Relaxed point defects in SrHfSe3 (Pnma)

Each is one defect in a periodic cell, named by the atoms that it adds and removes. Nearby atoms may have rearranged, and its site needn't be the most stable one. Unless it was free, the lattice is the bulk crystal's, which may come from another functional.

One Se vacancy (Hf12Se35Sr12, charge +2), relaxed in r2SCAN+rVV10:
59
Lattice="-7.4106 0 6.9447 0 -10.129 6.9447 7.4106 10.129 6.9447" pbc="T T T"
Hf -0.022 0.009 3.532
Se 0.151 -2.518 4.183
Se 2.263 0.546 4.799
Se 2.266 4.569 4.788
Se -1.415 -5.582 5.658
Se -1.479 0.573 5.695
Se -3.516 -2.644 6.118
Sr 0.61 -7.604 6.745
Hf -3.704 -0.308 6.818
Sr 0.663 2.548 6.755
Hf 3.703 0.109 7.001
Hf 3.718 5.103 6.961
Sr -0.594 -2.611 7.192
Se 3.607 2.569 7.68
Se 1.492 -4.717 8.245
Se 1.437 -0.541 8.23
Se -5.918 -0.354 8.238
Se 1.417 5.569 8.229
Se -2.287 -4.572 9.125
Se -2.338 -0.344 9.054
Se 5.149 5.596 9.138
Se 5.149 9.616 9.128
Se -0.126 -7.601 9.728
Se -0.103 2.527 9.721
Sr -4.354 -2.488 10.12
Sr 3.014 7.595 10.12
Sr 3.04 -2.576 10.228
Hf 0.014 0.016 10.412
Hf 0.009 5.06 10.426
Hf 7.406 5.065 10.414
Hf -0.025 -5.095 10.47
Sr -3.051 -7.601 10.579
Sr -3.023 2.548 10.728
Sr 4.371 2.525 10.655
Se 0.047 -2.546 11.049
Se 0.078 7.595 11.095
Se -5.119 -9.577 11.749
Se 2.275 0.481 11.709
Se 2.269 4.542 11.711
Se -5.11 -5.632 11.752
Se -1.488 -5.627 12.636
Se -1.432 0.502 12.592
Se 5.987 0.515 12.602
Se -1.427 4.564 12.602
Se -3.549 -2.429 13.072
Se 3.844 -2.531 13.184
Sr 0.641 2.518 13.674
Hf -3.722 -4.767 13.776
Hf 3.711 -0.031 13.881
Hf 3.709 4.95 13.92
Sr -0.618 -2.505 14.097
Sr -0.611 7.647 14.109
Se 3.58 2.497 14.588
Se 1.437 -0.491 15.197
Se 1.452 5.593 15.192
Se -2.351 -4.704 16.01
Se -2.293 -0.525 16.08
Se -0.095 2.537 16.668
Hf -0.019 0.006 17.357

One Sr vacancy (Hf12Se36Sr11, charge -2), relaxed in r2SCAN+rVV10:
59
Lattice="-7.4106 0 6.9447 0 -10.129 6.9447 7.4106 10.129 6.9447" pbc="T T T"
Hf 0.032 0.038 3.523
Se 0.095 -2.546 4.171
Se 2.323 0.444 4.703
Se 2.322 4.615 4.704
Se -1.431 -5.615 5.644
Se -1.377 0.543 5.694
Se -3.58 -2.545 6.229
Sr 0.686 -7.602 6.736
Hf -3.643 0.015 6.912
Hf 3.628 0.043 6.938
Hf 3.634 5.011 6.929
Hf -3.689 -5.074 6.962
Sr -0.652 -2.528 7.16
Se 3.392 2.533 7.602
Se -3.816 2.528 7.665
Se 1.416 -4.577 8.219
Se -5.987 -0.518 8.215
Se 1.442 -0.58 8.274
Se 1.44 5.663 8.265
Se -2.276 -4.545 9.128
Se -2.272 -0.517 9.122
Se 5.106 5.551 9.129
Se 5.133 9.629 9.123
Se -0.07 2.533 9.65
Se -0.105 -7.594 9.68
Sr 3.027 -2.572 10.209
Sr -4.379 -2.516 10.205
Sr 3.034 7.612 10.201
Hf 0.006 0.043 10.392
Hf 0.013 5.01 10.375
Hf 7.397 5.054 10.404
Hf 0.021 -5.078 10.481
Sr 4.347 2.538 10.528
Sr -2.985 -7.598 10.676
Sr -3.015 2.536 10.651
Se 0.098 -2.518 11.134
Se 0.106 7.593 11.154
Se -5.127 -9.611 11.695
Se -5.13 -5.593 11.684
Se 2.289 0.527 11.712
Se 2.295 4.554 11.713
Se -1.384 -5.621 12.641
Se -1.439 0.512 12.611
Se 5.971 0.557 12.59
Se -1.436 4.571 12.608
Se -3.603 -2.532 13.183
Se 3.823 -2.522 13.189
Sr 0.657 2.536 13.627
Hf -3.655 -5.072 13.85
Hf 3.707 -0.004 13.896
Sr -0.686 -2.533 14.093
Sr -0.681 7.597 14.129
Se 3.56 2.535 14.651
Se 1.412 -0.512 15.176
Se 1.419 5.579 15.171
Se -2.271 -4.554 16.068
Se -2.298 -0.501 16.071
Se -0.114 2.523 16.621
Hf -0.019 -0.024 17.365

One Sr vacancy (Hf12Se36Sr11, charge -1, atomic moments summing to 0.6 μB), relaxed in r2SCAN+rVV10:
59
Lattice="-7.4106 0 6.9447 0 -10.129 6.9447 7.4106 10.129 6.9447" pbc="T T T"
Hf 0.036 0.038 3.503
Se 0.091 -2.538 4.165
Se 2.329 0.44 4.69
Se 2.313 4.619 4.712
Se -1.429 -5.61 5.643
Se -1.386 0.535 5.687
Se -3.585 -2.541 6.23
Sr 0.68 -7.605 6.736
Hf -3.654 0.009 6.917
Hf 3.628 0.036 6.923
Hf 3.639 5.022 6.927
Hf -3.683 -5.074 6.961
Sr -0.652 -2.526 7.157
Se 3.403 2.531 7.581
Se -3.815 2.52 7.661
Se 1.424 -4.571 8.225
Se -5.99 -0.512 8.213
Se 1.443 -0.573 8.259
Se 1.429 5.638 8.256
Se -2.274 -4.541 9.128
Se -2.274 -0.507 9.126
Se 5.103 5.541 9.124
Se 5.134 9.634 9.13
Se -0.106 -7.595 9.683
Se -0.074 2.524 9.675
Sr -4.376 -2.518 10.21
Sr 3.039 -2.545 10.21
Sr 3.035 7.609 10.201
Hf 0.008 0.032 10.397
Hf 0.012 5.015 10.387
Hf 7.397 5.057 10.406
Hf 0.013 -5.079 10.47
Sr 4.348 2.533 10.531
Sr -3.026 2.537 10.646
Sr -2.994 -7.59 10.673
Se 0.101 -2.524 11.135
Se 0.099 7.594 11.142
Se -5.126 -9.615 11.698
Se -5.136 -5.583 11.69
Se 2.289 0.516 11.713
Se 2.297 4.559 11.713
Se -1.375 -5.622 12.646
Se -1.439 0.502 12.606
Se 5.969 0.542 12.592
Se -1.437 4.56 12.606
Se -3.616 -2.541 13.197
Se 3.823 -2.521 13.2
Sr 0.658 2.531 13.63
Hf -3.655 -5.081 13.853
Hf 3.706 0.001 13.9
Sr -0.687 -2.525 14.103
Sr -0.677 7.594 14.127
Se 3.565 2.539 14.646
Se 1.419 -0.515 15.181
Se 1.429 5.58 15.178
Se -2.28 -4.554 16.075
Se -2.291 -0.474 16.057
Se -0.103 2.526 16.631
Hf -0.01 -0.017 17.367

One Hf vacancy (Hf11Se36Sr12, charge -4), relaxed in r2SCAN+rVV10:
59
Lattice="-7.4106 0 6.9447 0 -10.129 6.9447 7.4106 10.129 6.9447" pbc="T T T"
Hf 0.006 -5.001 3.563
Se 0.045 -2.593 4.111
Se 2.311 4.589 4.746
Se 2.362 0.491 4.76
Se -1.434 -5.677 5.698
Se -1.509 0.426 5.7
Se -3.602 -2.582 6.199
Sr 0.622 2.387 6.512
Sr 0.677 -7.688 6.845
Hf -3.705 -0.002 6.944
Hf 3.705 5.063 6.942
Hf -3.706 -5.044 6.982
Sr -0.677 -2.442 7.042
Se 3.509 2.537 7.683
Se -3.81 2.578 7.687
Se 1.433 -4.454 8.189
Se 1.445 -0.523 8.237
Se -5.901 -0.427 8.19
Se 1.426 5.627 8.234
Se -2.314 -4.435 9.14
Se 5.098 5.539 9.14
Se 5.046 9.635 9.127
Se -2.252 -0.521 9.165
Se -0.108 2.549 9.621
Se -0.047 -7.539 9.776
Sr 3.033 -2.516 10.209
Sr -4.512 -2.353 10.168
Sr 3.024 7.634 10.187
Hf -0.008 -5.131 10.323
Hf 0.019 -0.011 10.422
Hf 0 5.064 10.415
Sr -3.026 2.492 10.644
Sr 4.377 2.514 10.624
Sr -2.899 -7.779 10.665
Se 0.141 -2.51 11.151
Se 0.106 7.579 11.211
Se -5.16 -9.61 11.668
Se -5.097 -5.695 11.691
Se 2.283 0.527 11.714
Se 2.282 4.532 11.701
Se -1.404 -5.54 12.602
Se -1.369 0.547 12.631
Se 5.965 0.521 12.597
Se -1.426 4.501 12.596
Se -3.579 -2.545 13.117
Se 3.9 -2.538 13.152
Sr 0.702 2.53 13.689
Hf -3.705 -5.088 13.849
Hf -3.739 0.015 13.774
Hf 3.737 -0.015 14.003
Sr -0.704 -2.531 14.088
Sr -0.622 7.742 14.322
Se 3.577 2.544 14.662
Se 1.367 -0.549 15.146
Se 1.403 5.538 15.174
Se -2.283 -4.533 16.076
Se -2.284 -0.528 16.064
Se -0.142 2.508 16.625
Hf -0.02 0.009 17.356

One interstitial Se atom (Hf12Se37Sr12, charge -2), relaxed in r2SCAN+rVV10:
61
Lattice="-7.4106 0 6.9447 0 -10.129 6.9447 7.4106 10.129 6.9447" pbc="T T T"
Hf -0.06 -0.039 3.499
Se -0.011 -2.578 4.226
Se 2.228 0.432 4.735
Se 2.263 4.595 4.773
Se -1.484 -5.683 5.664
Se -1.43 0.451 5.712
Se -3.572 -2.544 6.317
Sr 0.646 2.596 6.744
Sr 0.661 -7.712 6.783
Hf -3.705 0.09 6.999
Hf 3.706 4.962 6.975
Sr -0.65 -2.5 7.395
Se 2.32 -2.521 7.374
Se 3.67 2.48 7.516
Se -3.749 2.578 7.585
Se 1.291 -5.131 8.23
Se -6.064 -0.527 8.207
Se 1.367 0.091 8.307
Se 1.464 5.553 8.302
Se -2.346 -4.585 9.15
Se -2.363 -0.476 9.193
Se 5.073 5.542 9.173
Se 5.082 9.58 9.156
Se -0.288 2.645 9.73
Se -0.243 -7.703 9.77
Sr -4.524 -2.562 10.06
Sr 3.19 -2.484 10.311
Sr 3.024 7.581 10.294
Hf -0.032 -5.104 10.38
Hf -0.032 0.066 10.407
Hf -0.07 5.101 10.399
Sr 4.301 2.532 10.535
Hf 7.361 5.049 10.46
Sr -3.143 2.513 10.667
Sr -3.083 -7.597 10.772
Se 0.253 -2.519 10.829
Se 0.096 7.623 11.194
Se -5.162 -9.652 11.728
Se -5.168 -5.529 11.679
Se 2.246 4.547 11.708
Se 2.258 0.54 11.764
Se -2.806 -2.521 12.471
Se -1.422 -5.596 12.59
Se 5.909 0.523 12.583
Se -1.41 0.585 12.599
Se -1.446 4.64 12.602
Se 3.727 -2.527 13.286
Sr 0.63 2.578 13.692
Hf -3.761 -4.715 13.783
Hf -3.754 -0.333 13.768
Hf 3.673 0.023 13.93
Hf 3.684 5.057 13.889
Sr -0.347 -2.532 13.95
Sr -0.748 7.573 14.14
Se 3.542 2.535 14.703
Se 1.333 5.531 15.15
Se 1.438 -0.475 15.254
Se -2.249 -4.429 15.968
Se -2.231 -0.556 15.97
Se -0.143 2.519 16.672
Hf -0.059 -0.011 17.373

One interstitial Se atom (Hf12Se37Sr12, charge -1, atomic moments summing to 0.7 μB), loosely relaxed in r2SCAN+rVV10:
61
Lattice="-7.4106 0 6.9447 0 -10.129 6.9447 7.4106 10.129 6.9447" pbc="T T T"
Hf -0.056 -0.026 3.493
Se -0.008 -2.566 4.184
Se 2.246 0.442 4.738
Se 2.245 4.571 4.792
Se -1.473 -5.629 5.661
Se -1.449 0.45 5.697
Se -3.599 -2.53 6.343
Sr 0.646 -7.633 6.792
Sr 0.661 2.508 6.759
Se 2.448 -2.528 7.024
Hf -3.724 0.094 6.995
Hf 3.697 4.985 6.967
Sr -0.663 -2.509 7.306
Se 3.629 2.473 7.567
Se -3.795 2.595 7.617
Se -6.075 -0.494 8.201
Se 1.298 -4.938 8.289
Se 1.355 -0.118 8.338
Se 1.467 5.532 8.312
Se 5.087 9.588 9.144
Se -2.336 -4.578 9.167
Se -2.353 -0.469 9.184
Se 5.079 5.545 9.154
Se -0.25 2.617 9.715
Se -0.206 -7.67 9.768
Sr -4.529 -2.55 10.003
Sr 3.037 -2.505 10.199
Sr 3.041 7.58 10.304
Hf -0.05 -5.101 10.437
Hf -0.057 0.061 10.445
Hf 7.369 5.046 10.442
Hf -0.052 5.085 10.426
Sr 4.305 2.533 10.57
Sr -3.084 -7.611 10.712
Sr -3.13 2.54 10.651
Se 0.15 -2.519 11.033
Se 0.099 7.614 11.167
Se -5.167 -9.628 11.74
Se -5.161 -5.542 11.684
Se 2.254 4.556 11.72
Se 2.243 0.541 11.761
Se -2.789 -2.528 12.457
Se -1.42 -5.669 12.63
Se 5.93 0.529 12.594
Se -1.415 0.633 12.628
Se -1.452 4.604 12.6
Se 3.744 -2.535 13.196
Sr 0.654 2.59 13.714
Hf -3.694 -4.825 13.784
Hf -3.684 -0.231 13.773
Hf 3.679 0.001 13.905
Hf 3.694 5.055 13.899
Sr -0.392 -2.53 14.136
Sr -0.745 7.58 14.122
Se 3.571 2.534 14.662
Se 1.334 5.523 15.142
Se 1.457 -0.461 15.266
Se -2.277 -4.445 16.001
Se -2.257 -0.579 15.998
Se -0.153 2.515 16.676
Hf -0.043 -0.006 17.391

One interstitial Sr atom (Hf12Se36Sr13, charge +2), loosely relaxed in r2SCAN+rVV10:
61
Lattice="-7.4106 0 6.9447 0 -10.129 6.9447 7.4106 10.129 6.9447" pbc="T T T"
Hf -0.028 0.028 3.478
Se 0.039 -2.543 4.06
Se 2.284 0.53 4.677
Se 2.307 4.726 4.694
Se -1.462 -5.622 5.644
Se -1.456 0.527 5.64
Se -3.669 -2.533 6.159
Sr 0.587 -7.702 6.721
Sr 0.611 2.59 6.682
Hf -3.722 -0.015 6.92
Sr -0.765 -2.518 7.037
Hf 3.657 5 6.97
Sr 6.74 7.592 7.526
Se -3.849 2.523 7.628
Se 3.553 2.515 7.63
Se 1.235 -4.746 8.006
Se 1.243 -0.297 8.021
Se -6.006 -0.467 8.209
Se 1.299 5.53 8.156
Se -2.324 -4.546 9.082
Se -2.327 -0.514 9.094
Se 5.083 5.41 9.177
Se 5.096 9.792 9.152
Sr 2.612 -2.533 9.272
Se -0.061 -7.58 9.746
Se -0.152 2.545 9.724
Sr 3.128 7.603 10.045
Sr -4.413 -2.543 10.164
Hf -0.028 -5.063 10.334
Hf -0.04 0.01 10.334
Hf 0.098 5.025 10.362
Hf 7.374 5.006 10.427
Sr -3.029 -7.581 10.553
Sr 4.34 2.464 10.619
Sr -3.09 2.611 10.597
Se 0.141 -2.518 10.979
Sr 4.997 -2.54 11.294
Se 0.405 7.585 11.278
Se -5.147 -5.619 11.63
Se 2.278 0.389 11.642
Se -5.125 -9.568 11.665
Se 2.28 4.506 11.653
Se -1.461 -5.522 12.526
Se 5.905 0.309 12.528
Se -1.456 0.516 12.541
Se -1.497 4.742 12.544
Se -3.753 -2.54 13.195
Sr 0.588 2.58 13.627
Hf -3.723 0.043 13.748
Hf -3.742 -5.165 13.767
Se 3.614 -2.529 13.756
Sr -0.723 -2.535 13.925
Hf 3.629 0.086 13.905
Hf 3.676 5.101 13.851
Se 3.531 2.554 14.546
Se 1.298 -0.478 15.103
Se 1.391 5.5 15.156
Se -2.315 -4.535 15.989
Se -2.313 -0.55 15.985
Se -0.149 2.498 16.634
Hf 0.103 0.033 17.313

One interstitial Hf atom (Hf13Se36Sr12, charge +4), loosely relaxed in r2SCAN+rVV10:
61
Lattice="-7.4106 0 6.9447 0 -10.129 6.9447 7.4106 10.129 6.9447" pbc="T T T"
Hf 1.825 2.509 2.682
Hf -0.281 -0.126 3.532
Se 0.121 -2.507 4.21
Se 2.22 0.691 4.601
Se 2.217 4.343 4.583
Se -1.467 -5.472 5.604
Se -1.492 0.661 5.653
Sr 0.583 -7.59 6.299
Se -3.666 -2.528 6.341
Sr 0.709 2.529 6.836
Hf -3.668 -0.074 6.95
Hf 3.829 5.098 6.986
Sr -0.651 -2.667 7.193
Se 3.723 2.537 7.544
Se -3.734 2.531 7.808
Se 1.424 -0.527 8.099
Se 1.465 5.53 8.133
Se 1.386 -5.003 8.299
Se -6.011 -0.092 8.327
Se -2.373 -4.567 9.135
Se -2.211 -0.539 9.097
Se 5.142 5.621 9.11
Se 5.067 9.546 9.07
Se -0.606 -7.614 9.42
Se 0.021 2.515 9.762
Sr 3.068 -2.574 10.095
Sr -4.38 -2.471 10.158
Hf 0.074 -0.02 10.322
Hf 0.077 5.087 10.342
Sr 3.038 7.565 10.263
Hf -0.254 -4.978 10.497
Sr -3.352 -7.589 10.567
Sr 4.372 2.528 10.593
Sr -2.621 2.53 11.029
Se 0.092 7.585 11.043
Se 0.169 -2.58 11.074
Se 2.3 0.456 11.632
Se -5.13 -9.73 11.734
Se -5.137 -5.45 11.722
Se 2.304 4.573 11.66
Se 5.955 0.44 12.547
Se -1.481 -5.706 12.619
Se -1.346 0.313 12.598
Se -1.307 4.669 12.629
Se 3.825 -2.596 13.068
Se -3.683 -2.518 13.209
Sr 0.649 2.484 13.69
Hf 3.657 -0.072 13.785
Hf 3.67 4.992 13.843
Hf -3.693 -4.989 13.889
Hf -3.615 0.024 13.942
Sr -0.602 7.699 14.023
Sr -0.649 -2.554 14.079
Se 3.587 2.49 14.49
Se 1.43 -0.523 15.148
Se 1.404 5.608 15.155
Se -2.239 -4.576 16.036
Se -2.291 -0.492 16.058
Se -0.033 2.535 16.735
Hf 0.02 -0.047 17.322
Hf 0.019 5.075 17.298

One interstitial Hf atom (Hf13Se36Sr12, charge +3, atomic moments summing to 0.7 μB), loosely relaxed in r2SCAN+rVV10:
61
Lattice="-7.4106 0 6.9447 0 -10.129 6.9447 7.4106 10.129 6.9447" pbc="T T T"
Hf 1.806 2.638 2.733
Hf -0.273 -0.092 3.479
Se 0.115 -2.485 4.207
Se 2.217 0.72 4.601
Se 2.283 4.417 4.66
Se -1.463 -5.485 5.616
Se -1.496 0.664 5.625
Se -3.652 -2.526 6.32
Sr 0.698 2.527 6.848
Hf -3.672 -0.064 6.932
Hf 3.813 5.097 6.975
Sr -0.655 -2.673 7.205
Se 3.724 2.534 7.543
Se -3.744 2.53 7.829
Se 1.412 -0.52 8.097
Se 1.462 5.53 8.148
Se 1.414 -4.944 8.273
Se -6.009 -0.106 8.308
Se -2.373 -4.557 9.149
Se -2.222 -0.524 9.076
Se 5.149 5.614 9.116
Se 5.045 9.513 9.064
Se -0.646 -7.645 9.369
Se 0.018 2.5 9.778
Sr 3.054 -2.572 10.101
Sr -4.381 -2.463 10.156
Hf 0.054 -0.085 10.343
Sr 3.028 7.546 10.256
Hf 0.08 5.062 10.363
Hf -0.18 -5.132 10.46
Sr -3.341 -7.554 10.576
Sr 4.371 2.533 10.59
Se 0.147 -2.619 11.02
Sr -2.629 2.542 11.04
Se 0.093 7.585 11.05
Se 2.299 0.45 11.623
Se -5.127 -9.717 11.709
Se -5.141 -5.447 11.731
Se 2.314 4.576 11.677
Se 5.951 0.442 12.543
Se -1.466 -5.692 12.625
Se -1.348 0.325 12.605
Se -1.286 4.669 12.649
Se 3.827 -2.586 13.069
Se -3.668 -2.524 13.195
Sr -6.816 -7.604 13.262
Sr 0.66 2.478 13.681
Hf 3.651 -0.067 13.788
Hf -3.681 -5.022 13.906
Hf -3.637 0.002 13.925
Hf 3.679 5.008 13.893
Sr -0.649 -2.569 14.033
Sr -0.607 7.689 14.028
Se 3.581 2.487 14.502
Se 1.416 -0.534 15.136
Se 1.404 5.61 15.165
Se -2.294 -0.499 16.049
Se -2.233 -4.564 16.05
Se -0.037 2.54 16.729
Hf 0.012 -0.049 17.316
Hf 0.008 5.088 17.323

Se in place of one Sr atom (Hf12Se37Sr11, charge +2), relaxed in r2SCAN+rVV10:
60
Lattice="-7.4106 0 6.9447 0 -10.129 6.9447 7.4106 10.129 6.9447" pbc="T T T"
Hf 0.008 0.068 3.468
Hf 0.041 -5.032 3.557
Se 0.062 -2.517 4.156
Se 2.284 0.482 4.711
Se 2.125 4.332 4.938
Se -1.418 -5.576 5.687
Se -1.358 0.588 5.691
Se -3.581 -2.559 6.334
Sr 0.642 -7.692 6.681
Hf 3.631 -0.042 6.837
Hf -3.623 0.01 6.91
Hf 3.873 5.084 6.941
Se 0.84 3.281 6.98
Sr -0.629 -2.549 7.153
Se -3.842 2.527 7.598
Se 3.268 2.543 7.687
Se 1.302 5.399 8.091
Se -5.973 -0.476 8.214
Se 1.422 -0.514 8.211
Se 1.487 -4.534 8.36
Se -2.261 -0.51 9.119
Se 5.119 5.549 9.119
Se 5.166 9.609 9.071
Se -2.326 -4.564 9.197
Se -0.1 2.565 9.495
Se -0.152 -7.569 9.643
Sr 3.079 -2.369 10.135
Sr -4.41 -2.475 10.168
Hf -0.07 -5.057 10.376
Hf 0.012 -0.047 10.375
Sr 3.176 7.685 10.352
Sr -3.078 2.455 10.523
Hf -0.042 5.016 10.51
Sr -3.046 -7.63 10.657
Sr 4.387 2.525 10.67
Se 0.149 7.537 10.946
Se 0.147 -2.537 11.151
Se -5.105 -9.689 11.676
Se 2.28 0.511 11.685
Se 2.268 4.545 11.698
Se -5.111 -5.557 11.751
Se 6.003 0.373 12.531
Se -1.448 0.586 12.535
Se -1.411 4.381 12.619
Se -1.347 -5.603 12.693
Se 3.812 -2.613 13.138
Se -3.605 -2.564 13.158
Sr 0.721 2.429 13.754
Hf 3.729 -0.018 13.87
Hf 3.672 5.046 13.919
Hf -3.712 -5.087 13.963
Sr -0.59 7.625 14.044
Sr -0.729 -2.472 14.09
Se 3.665 2.495 14.57
Se 1.469 -0.594 15.14
Se 1.398 5.521 15.182
Se -2.268 -0.353 15.966
Se -2.327 -4.567 16.154
Se -0.066 2.539 16.709
Hf 0.033 0.027 17.294

Se in place of one Sr atom (Hf12Se37Sr11, charge -2), loosely relaxed in r2SCAN+rVV10:
60
Lattice="-7.4106 0 6.9447 0 -10.129 6.9447 7.4106 10.129 6.9447" pbc="T T T"
Hf 0.037 0.043 3.477
Se 0.046 -2.536 4.161
Se 2.368 0.246 4.543
Se 2.348 4.829 4.574
Se -1.408 -5.502 5.736
Se -1.396 0.555 5.655
Se -3.634 -2.526 6.224
Sr 0.66 -7.609 6.729
Hf -3.675 0.06 6.855
Hf 3.646 0.171 6.933
Se 2.353 2.53 6.858
Hf -3.764 -5.021 6.988
Hf 3.65 4.855 6.965
Sr -0.695 -2.496 7.15
Se -3.839 2.557 7.589
Se 1.38 -4.552 8.161
Se 1.438 -0.562 8.247
Se -6.029 -0.512 8.154
Se 4.31 2.504 8.257
Se 1.448 5.653 8.281
Se -2.33 -4.566 9.12
Se -2.325 -0.508 9.067
Se 5.096 5.679 9.122
Se 5.078 9.64 9.133
Se -0.138 2.54 9.59
Se -0.103 -7.577 9.672
Sr -4.429 -2.562 10.167
Sr 2.97 -2.516 10.182
Sr 2.98 7.627 10.21
Hf -0.054 0.068 10.311
Hf -0.05 5.007 10.319
Hf 7.309 5.096 10.416
Hf 0.022 -5.047 10.459
Sr -3.002 -7.586 10.611
Sr -3.133 2.55 10.571
Se 0 -2.48 11.047
Sr 4.335 2.528 11.24
Se 0.065 7.556 11.164
Se -5.181 -9.584 11.639
Se -5.178 -5.607 11.636
Se 2.207 0.453 11.73
Se 2.208 4.594 11.735
Se -1.503 0.561 12.541
Se -1.408 -5.596 12.601
Se -1.505 4.52 12.568
Se 5.991 0.412 12.668
Se 3.771 -2.594 13.195
Se -3.622 -2.485 13.152
Sr 0.605 2.525 13.663
Hf -3.711 -4.999 13.792
Hf 3.641 -0.128 13.912
Sr -0.685 -2.601 14.023
Sr -0.724 7.604 14.125
Se 3.558 2.518 14.54
Se 1.348 -0.513 15.172
Se 1.345 5.539 15.171
Se -2.314 -4.546 16.035
Se -2.263 -0.665 16.015
Se -0.372 2.512 16.641
Hf -0.1 -0.089 17.354

Se in place of one Sr atom (Hf12Se37Sr11, charge +1, atomic moments summing to 0.7 μB), loosely relaxed in r2SCAN+rVV10:
60
Lattice="-7.4106 0 6.9447 0 -10.129 6.9447 7.4106 10.129 6.9447" pbc="T T T"
Hf 0.01 0.054 3.449
Hf 0.043 -5.054 3.554
Se 0.066 -2.524 4.15
Se 2.316 0.439 4.663
Se 2.108 4.306 4.94
Se -1.415 -5.586 5.699
Se -1.369 0.543 5.67
Se -3.573 -2.569 6.285
Sr 0.667 -7.677 6.695
Se 0.875 3.128 6.826
Hf -3.624 -0.015 6.889
Hf 3.771 5.113 7.006
Sr -0.628 -2.571 7.148
Se -3.817 2.512 7.614
Se 3.24 2.523 7.638
Se 1.441 -0.55 8.19
Se -5.983 -0.489 8.197
Se 1.456 5.674 8.285
Se 1.501 -4.558 8.355
Se -2.253 -0.527 9.102
Se 5.133 9.599 9.093
Se -2.321 -4.556 9.187
Se 5.123 5.524 9.152
Se -0.072 2.566 9.482
Se -0.15 -7.575 9.643
Sr 3.082 -2.374 10.125
Sr -4.41 -2.481 10.168
Hf 0.022 -0.005 10.337
Sr 3.074 7.632 10.285
Hf -0.075 -5.046 10.389
Sr -3.032 2.481 10.549
Hf -0.005 5.042 10.463
Sr 4.368 2.536 10.635
Sr -3.031 -7.632 10.667
Se 0.151 -2.532 11.13
Se 0.078 7.581 11.095
Se -5.111 -9.674 11.677
Se 2.273 0.521 11.689
Se 2.259 4.528 11.734
Se -5.103 -5.568 11.753
Se -1.438 0.569 12.527
Se 5.971 0.463 12.557
Se -1.457 4.443 12.602
Se -1.321 -5.62 12.691
Se -3.567 -2.583 13.142
Se 3.826 -2.585 13.109
Sr 0.678 2.478 13.738
Hf -3.756 -0.063 13.757
Hf 3.711 -0.016 13.874
Hf 3.674 5.033 13.921
Hf -3.684 -5.106 13.955
Sr -0.673 -2.512 14.093
Sr -0.64 7.606 14.113
Se 3.617 2.502 14.611
Se 1.441 -0.546 15.158
Se 1.407 5.544 15.196
Se -2.268 -0.367 15.963
Se -2.306 -4.549 16.135
Se -0.078 2.539 16.707
Hf 0.009 0 17.331

Se in place of one Sr atom (Hf12Se37Sr11, charge -1, atomic moments summing to 0.6 μB), loosely relaxed in r2SCAN+rVV10:
60
Lattice="-7.4106 0 6.9447 0 -10.129 6.9447 7.4106 10.129 6.9447" pbc="T T T"
Hf -0.017 0.041 3.49
Se 0.089 -2.519 4.171
Se 2.346 0.42 4.628
Se 2.348 4.718 4.613
Se -1.413 -5.512 5.705
Se -1.393 0.56 5.673
Se -3.642 -2.524 6.241
Sr 0.645 -7.598 6.751
Hf -3.678 0.052 6.854
Hf -3.753 -5.036 6.978
Hf 3.6 0.089 6.953
Hf 3.603 4.904 6.967
Se 2.18 2.53 7.083
Sr -0.702 -2.525 7.151
Se -3.844 2.555 7.557
Se 4.361 2.516 8.088
Se 1.392 -4.568 8.186
Se -6.005 -0.492 8.212
Se 1.433 -0.624 8.265
Se 1.435 5.686 8.276
Se -2.325 -4.573 9.123
Se -2.32 -0.489 9.079
Se 5.093 5.675 9.123
Se 5.085 9.646 9.14
Se -0.067 2.53 9.612
Se -0.098 -7.583 9.7
Sr -4.405 -2.54 10.147
Sr 2.99 -2.561 10.202
Sr 2.987 7.633 10.221
Hf -0.049 0.038 10.349
Hf -0.051 5.03 10.353
Hf 7.319 5.106 10.396
Hf 0.005 -5.06 10.461
Sr -3.052 2.553 10.483
Sr -3.019 -7.58 10.619
Se 0.028 -2.511 11.073
Sr 4.337 2.523 11.142
Se 0.061 7.571 11.148
Se -5.201 -9.585 11.648
Se -5.197 -5.606 11.635
Se 2.233 0.439 11.72
Se 2.232 4.602 11.716
Se -1.504 0.542 12.54
Se -1.505 4.521 12.546
Se -1.408 -5.597 12.609
Se 5.993 0.433 12.652
Se -3.641 -2.49 13.133
Se 3.789 -2.592 13.194
Sr 0.634 2.527 13.597
Hf -3.714 -5.021 13.786
Hf 3.646 -0.115 13.904
Sr -0.706 -2.577 14.031
Sr -0.703 7.619 14.122
Se 3.573 2.515 14.528
Se 1.361 -0.511 15.168
Se 1.357 5.545 15.164
Se -2.311 -4.566 16.022
Se -2.292 -0.649 16.033
Se -0.403 2.519 16.543
Hf -0.097 -0.072 17.341
